Relaxed structures: Immm Nb3B4(001) on Pm-3n Cr3Si(100)

2 cells of Nb3B4(001) on 1 of Cr3Si(100), with [1-10] along [010]; the film is strained by +0.5% and −4.3% in the plane and +1.1% along its normal. The learned potential PET-MAD placed the film on the substrate, for up to three pairs of terminations. DFT then relaxed up to 6 Å on each side of the interface, with the rest of the substrate held and the rest of the film rigid, and the same atoms of each slab alone.

The interface (16 B, 18 Cr, 12 Nb and 6 Si atoms), relaxed in r2SCAN+rVV10:
52
Lattice="4.4659 0 0 0 4.4659 0 0 0 40.32" pbc="T T F"
Si 4.463 0.002 7.1
Cr 2.231 1.044 7.335
Cr 2.229 3.417 7.334
Cr 0.003 2.234 8.105
Cr 1.092 0.001 9.383
Cr 3.373 0.001 9.382
Si 2.234 2.234 9.425
Cr 0.001 2.234 10.456
Si 0 0.002 11.606
Cr 2.233 1.107 11.606
Cr 2.233 3.361 11.606
Cr 0 2.233 12.709
Cr 1.116 0 13.826
Cr 3.349 0 13.826
Si 2.233 2.233 13.826
Cr 0 2.233 14.927
Cr 2.234 1.113 16.044
Cr 2.232 3.353 16.043
Si 0 0 16.094
Cr 0 2.233 17.193
Si 2.233 2.233 18.244
Cr 3.305 0.003 18.322
Cr 1.161 4.463 18.322
Cr 0 2.232 19.391
Nb 2.232 2.231 20.864
Nb 4.465 4.464 20.937
B 4.465 2.232 21.702
B 2.232 4.464 21.786
B 3.343 1.117 22.659
B 1.121 3.346 22.659
Nb 1.112 1.122 23.59
Nb 3.352 3.341 23.59
B 3.346 1.115 24.5
B 1.118 3.348 24.5
B 4.465 2.231 25.466
B 2.232 4.464 25.45
Nb 2.232 2.231 26.234
Nb 4.465 4.464 26.234
Nb 4.464 2.232 28.072
Nb 2.231 4.465 28.072
B 2.231 2.232 28.823
B 4.463 4.465 28.823
B 1.114 1.115 29.784
B 3.347 3.347 29.784
Nb 3.348 1.114 30.688
Nb 1.115 3.347 30.688
B 1.115 1.113 31.598
B 3.348 3.346 31.598
B 2.231 2.228 32.551
B 4.464 4.461 32.551
Nb 4.464 2.23 33.271
Nb 2.231 4.463 33.271

The slab of Pm-3n Cr3Si(100) alone (18 Cr and 6 Si atoms), relaxed in r2SCAN+rVV10:
24
Lattice="4.4659 0 0 0 4.4659 0 0 0 25.6" pbc="T T F"
Si 4.463 0.002 6.73
Cr 2.231 1.044 6.965
Cr 2.229 3.417 6.964
Cr 0.003 2.234 7.735
Cr 1.092 0.001 9.012
Cr 3.373 0.001 9.012
Si 2.234 2.234 9.054
Cr 0.001 2.234 10.086
Si 0 0.002 11.235
Cr 2.233 1.107 11.236
Cr 2.233 3.361 11.235
Cr 0 2.233 12.339
Cr 1.116 0 13.455
Cr 3.349 0 13.455
Si 2.233 2.233 13.455
Cr 0 2.234 14.542
Si 0 0.001 15.675
Cr 2.233 1.129 15.713
Cr 2.233 3.338 15.712
Cr 0 2.235 16.836
Cr 1.111 0.002 17.867
Cr 3.354 0.002 17.867
Si 2.233 2.236 18.036
Cr 0 2.232 18.897

The strained slab of Immm Nb3B4(001) alone (16 B and 12 Nb atoms), relaxed in r2SCAN+rVV10:
28
Lattice="4.4659 0 0 0 4.4659 0 0 0 25.6" pbc="T T F"
Nb 2.231 2.231 6.636
Nb 4.464 4.464 6.636
B 4.464 2.231 7.374
B 2.231 4.464 7.374
B 3.347 1.115 8.29
B 1.115 3.348 8.29
Nb 1.115 1.115 9.24
Nb 3.347 3.348 9.24
B 3.347 1.115 10.144
B 1.115 3.348 10.144
B 4.464 2.231 11.109
B 2.231 4.464 11.109
Nb 2.231 2.231 11.88
Nb 4.464 4.464 11.88
Nb 4.463 2.232 13.719
Nb 2.23 4.465 13.719
B 2.23 2.232 14.47
B 4.463 4.465 14.47
B 1.113 1.114 15.431
B 3.346 3.347 15.431
Nb 3.347 1.114 16.334
Nb 1.114 3.347 16.334
B 1.114 1.113 17.245
B 3.347 3.346 17.245
B 2.23 2.228 18.198
B 4.463 4.461 18.198
Nb 4.463 2.23 18.917
Nb 2.23 4.463 18.917

The interface (16 B, 18 Cr, 12 Nb and 6 Si atoms), relaxed in r2SCAN+rVV10:
52
Lattice="4.4659 0 0 0 4.4659 0 0 0 40.32" pbc="T T F"
Cr 0.002 2.225 6.976
Cr 1.016 0.002 7.927
Cr 3.451 0.002 7.926
Si 2.234 2.236 7.861
Cr 0 2.234 8.983
Cr 2.232 1.121 10.134
Cr 2.232 3.345 10.134
Si 4.465 0.001 10.172
Cr 0.001 2.231 11.305
Cr 1.116 0 12.369
Cr 3.349 0 12.369
Si 2.233 2.233 12.369
Cr 0 2.233 13.485
Si 0 0 14.61
Cr 2.232 1.107 14.597
Cr 2.233 3.358 14.597
Cr 0 2.232 15.777
Si 2.233 2.231 16.782
Cr 1.097 4.464 16.841
Cr 3.368 4.465 16.841
Cr 0 2.231 18.03
Cr 2.229 1.149 18.919
Cr 2.236 3.312 18.919
Si 4.465 4.463 19.22
Nb 4.465 2.229 20.96
Nb 2.232 4.462 21.158
B 2.232 2.229 21.912
B 4.465 4.462 21.948
B 1.098 1.133 22.826
B 3.365 3.324 22.826
Nb 3.344 1.115 23.762
Nb 1.119 3.342 23.762
B 1.113 1.115 24.672
B 3.351 3.342 24.672
B 2.232 2.228 25.638
B 4.465 4.462 25.632
Nb 4.465 2.228 26.408
Nb 2.232 4.462 26.408
Nb 2.231 2.229 28.246
Nb 4.464 4.462 28.246
B 4.463 2.229 28.997
B 2.23 4.462 28.997
B 3.346 1.112 29.958
B 1.113 3.345 29.958
Nb 1.114 1.111 30.861
Nb 3.347 3.344 30.861
B 3.347 1.111 31.772
B 1.115 3.344 31.772
B 4.463 2.226 32.725
B 2.231 4.459 32.725
Nb 2.231 2.227 33.444
Nb 4.464 4.46 33.444

The slab of Pm-3n Cr3Si(100) alone (18 Cr and 6 Si atoms), relaxed in r2SCAN+rVV10:
24
Lattice="4.4659 0 0 0 4.4659 0 0 0 25.6" pbc="T T F"
Cr 0.002 2.225 6.737
Si 2.234 2.236 7.622
Cr 1.016 0.002 7.688
Cr 3.451 0.002 7.686
Cr 0 2.234 8.743
Si 4.465 0.001 9.933
Cr 2.232 1.121 9.895
Cr 2.232 3.345 9.894
Cr 0.001 2.231 11.066
Cr 1.116 0 12.129
Cr 3.349 0 12.129
Si 2.233 2.233 12.129
Cr 0 2.233 13.246
Si 0 0 14.377
Cr 2.233 1.107 14.351
Cr 2.233 3.359 14.351
Cr 0 2.233 15.55
Cr 1.103 0 16.593
Cr 3.364 0 16.593
Si 2.233 2.233 16.558
Cr 0 2.233 17.845
Cr 2.233 1.073 18.655
Cr 2.232 3.392 18.655
Si 0 0 18.909
